Relaxed structures: P-4m2 InGaP2(100) [zincblende (110)] on Pm-3m CsCl(110)

1 cell of InGaP2(100) on 1 of CsCl(110), with [010] along [001]; the film is strained by +2.7% and +1.4% in the plane and −1.0% along its normal. The learned potential PET-MAD placed the film on the substrate, for up to three pairs of terminations. DFT then relaxed up to 6 Å on each side of the interface, with the rest of the substrate held and the rest of the film rigid, and the same atoms of each slab alone.

The interface (7 Cl, 7 Cs, 6 Ga, 6 In and 12 P atoms), relaxed in r2SCAN+rVV10:
38
Lattice="4.0925 0 0 0 5.7877 0 0 0 56" pbc="T T F"
Cs 0.004 -0.001 6.848
Cl 2.047 2.89 6.869
Cl 2.044 0.001 9.715
Cs 0.008 2.9 9.736
Cs 0 0 12.647
Cl 2.046 2.894 12.647
Cl 2.046 0 15.541
Cs 0 2.894 15.541
Cs 0 0 18.435
Cl 2.046 2.894 18.435
Cl 2.047 0.006 21.275
Cs 4.087 2.913 21.383
Cs 0.006 0.089 24.121
Cl 2.044 2.861 24.436
P 4.075 4.732 27.224
In 2.03 3.328 27.427
P 2.031 1.461 29.137
Ga 4.077 0.155 29.221
In 2.031 3.077 31.148
P 4.077 4.62 31.197
Ga 4.074 0.194 33.141
P 2.029 1.492 33.141
In 2.029 3.095 35.114
P 4.076 4.637 35.115
Ga 4.074 0.194 37.087
P 2.029 1.492 37.088
In 2.029 3.095 39.061
P 4.076 4.637 39.061
Ga 4.074 0.194 41.034
P 2.029 1.492 41.034
In 2.029 3.095 43.007
P 4.076 4.637 43.007
Ga 4.079 0.217 44.948
P 2.034 1.528 45.01
P 4.084 4.617 46.906
In 2.039 3.094 47.062
Ga 4.079 0.564 48.482
P 2.035 1.599 49.157

The strained slab of P-4m2 InGaP2(100) [zincblende (110)] alone (6 Ga, 6 In and 12 P atoms), relaxed in r2SCAN+rVV10:
24
Lattice="4.0925 0 0 0 5.7877 0 0 0 35.84" pbc="T T F"
P 4.07 4.819 6.886
In 2.024 3.495 7.432
Ga 4.071 0.197 8.947
P 2.025 1.505 8.963
In 2.024 3.108 10.979
P 4.07 4.658 10.966
Ga 4.067 0.201 12.941
P 2.023 1.499 12.941
In 2.022 3.102 14.914
P 4.07 4.644 14.915
Ga 4.067 0.201 16.887
P 2.023 1.499 16.887
In 2.022 3.102 18.861
P 4.07 4.644 18.861
Ga 4.067 0.201 20.834
P 2.023 1.499 20.834
In 2.022 3.102 22.807
P 4.07 4.644 22.807
Ga 4.073 0.224 24.748
P 2.028 1.534 24.81
P 4.077 4.624 26.706
In 2.033 3.1 26.862
Ga 4.072 0.571 28.282
P 2.028 1.605 28.956

The interface (7 Cl, 7 Cs, 6 Ga, 6 In and 12 P atoms), relaxed in r2SCAN+rVV10:
38
Lattice="4.0925 0 0 0 5.7877 0 0 0 56" pbc="T T F"
Cs 0.004 -0.001 6.697
Cl 2.047 2.89 6.718
Cl 2.044 0.001 9.564
Cs 0.008 2.9 9.585
Cs 0 0 12.496
Cl 2.046 2.894 12.496
Cl 2.046 0 15.39
Cs 0 2.894 15.39
Cs 0 0 18.284
Cl 2.046 2.894 18.284
Cl 2.05 0.019 21.194
Cs 0.005 2.917 21.218
Cs 0.004 0.053 24.052
Cl 2.051 2.913 24.142
P 2.051 5.079 27.183
Ga 0.005 4.026 27.822
In 2.051 0.791 29.263
P 0.005 2.32 29.427
P 2.051 5.025 31.324
Ga 0.004 3.716 31.386
In 2.05 0.807 33.33
P 0.005 2.35 33.331
Ga 0.002 3.694 35.303
P 2.05 4.993 35.303
In 2.05 0.807 37.277
P 0.005 2.35 37.277
Ga 0.002 3.694 39.25
P 2.05 4.993 39.25
In 2.05 0.807 41.223
P 0.005 2.35 41.223
Ga 0.002 3.694 43.196
P 2.05 4.993 43.196
In 2.054 0.818 45.145
P 0.008 2.373 45.174
Ga 0.012 3.71 47.184
P 2.058 5.011 47.17
In 2.052 1.211 48.704
P 0.008 2.532 49.254

The strained slab of P-4m2 InGaP2(100) [zincblende (110)] alone (6 Ga, 6 In and 12 P atoms), relaxed in r2SCAN+rVV10:
24
Lattice="4.0925 0 0 0 5.7877 0 0 0 35.84" pbc="T T F"
P 2.044 5.116 6.872
Ga 4.09 4.098 7.567
In 2.045 0.819 8.965
P 4.091 2.345 9.13
P 2.044 5.045 11.023
Ga 4.091 3.733 11.089
In 2.042 0.827 13.032
P 4.09 2.369 13.032
Ga 4.087 3.714 15.005
P 2.042 5.012 15.005
In 2.042 0.827 16.978
P 4.09 2.369 16.979
Ga 4.087 3.714 18.951
P 2.042 5.012 18.952
In 2.042 0.827 20.925
P 4.09 2.369 20.925
Ga 4.087 3.714 22.898
P 2.042 5.012 22.898
In 2.046 0.838 24.846
P 0 2.392 24.876
Ga 0.004 3.729 26.885
P 2.05 5.031 26.872
In 2.045 1.23 28.405
P 0 2.552 28.956
